Relaxed structures: Fm-3m SrTe(100) on I-42d CuInS2(110)

6 cells of SrTe(100) on 3 of CuInS2(110), with [001] along [1-11]; the film is strained by +1.5% and −4.7% in the plane and +0.7% along its normal. The learned potential PET-MAD placed the film on the substrate, for up to three pairs of terminations. DFT then relaxed up to 6 Å on each side of the interface, with the rest of the substrate held and the rest of the film rigid, and the same atoms of each slab alone.

The strained slab of Fm-3m SrTe(100) alone (36 Sr and 36 Te atoms), relaxed in r2SCAN+rVV10:
72
Lattice="6.7768 0 0 -0.1764 19.1043 0 0 0 30.24" pbc="T T F"
Te 3.017 0.369 6.715
Te 6.375 3.555 6.713
Te 2.958 6.738 6.714
Te 6.316 9.921 6.713
Te 2.898 13.107 6.715
Te 6.257 16.29 6.714
Sr 6.405 0.37 6.852
Sr 2.987 3.552 6.853
Sr 6.346 6.736 6.853
Sr 2.928 9.92 6.853
Sr 6.287 13.104 6.853
Sr 2.87 16.289 6.854
Sr 3.016 0.367 10.073
Te 6.404 0.369 10.122
Te 2.986 3.553 10.121
Sr 6.373 3.55 10.074
Sr 2.956 6.735 10.073
Te 6.346 6.736 10.121
Te 2.927 9.92 10.12
Sr 6.318 9.919 10.071
Sr 2.898 13.103 10.073
Te 6.287 13.105 10.121
Te 2.868 16.289 10.121
Sr 6.255 16.287 10.073
Te 3.01 0.364 13.44
Sr 6.399 0.364 13.44
Sr 2.981 3.548 13.44
Te 6.37 3.548 13.44
Te 2.952 6.732 13.44
Sr 6.34 6.732 13.44
Sr 2.922 9.916 13.44
Te 6.311 9.916 13.44
Te 2.893 13.1 13.44
Sr 6.281 13.1 13.44
Sr 2.864 16.285 13.44
Te 6.252 16.285 13.44
Sr 3.01 0.364 16.802
Te 6.399 0.364 16.802
Te 2.981 3.548 16.802
Sr 6.37 3.548 16.802
Sr 2.952 6.732 16.802
Te 6.34 6.732 16.802
Te 2.922 9.916 16.802
Sr 6.311 9.916 16.802
Sr 2.893 13.1 16.802
Te 6.281 13.1 16.802
Te 2.864 16.285 16.802
Sr 6.252 16.285 16.802
Te 3.015 0.37 20.119
Te 6.374 3.554 20.119
Te 2.956 6.738 20.119
Te 6.315 9.922 20.119
Te 2.897 13.106 20.119
Te 6.256 16.29 20.119
Sr 6.407 0.367 20.166
Sr 2.989 3.551 20.166
Sr 6.348 6.735 20.166
Sr 2.93 9.919 20.166
Sr 6.29 13.103 20.166
Sr 2.872 16.287 20.166
Sr 3.015 0.369 23.388
Sr 6.374 3.553 23.388
Sr 2.956 6.737 23.388
Sr 6.315 9.921 23.388
Sr 2.897 13.105 23.388
Sr 6.256 16.289 23.388
Te 6.403 0.371 23.527
Te 2.986 3.555 23.527
Te 6.345 6.739 23.527
Te 2.927 9.923 23.527
Te 6.286 13.107 23.527
Te 2.868 16.291 23.527
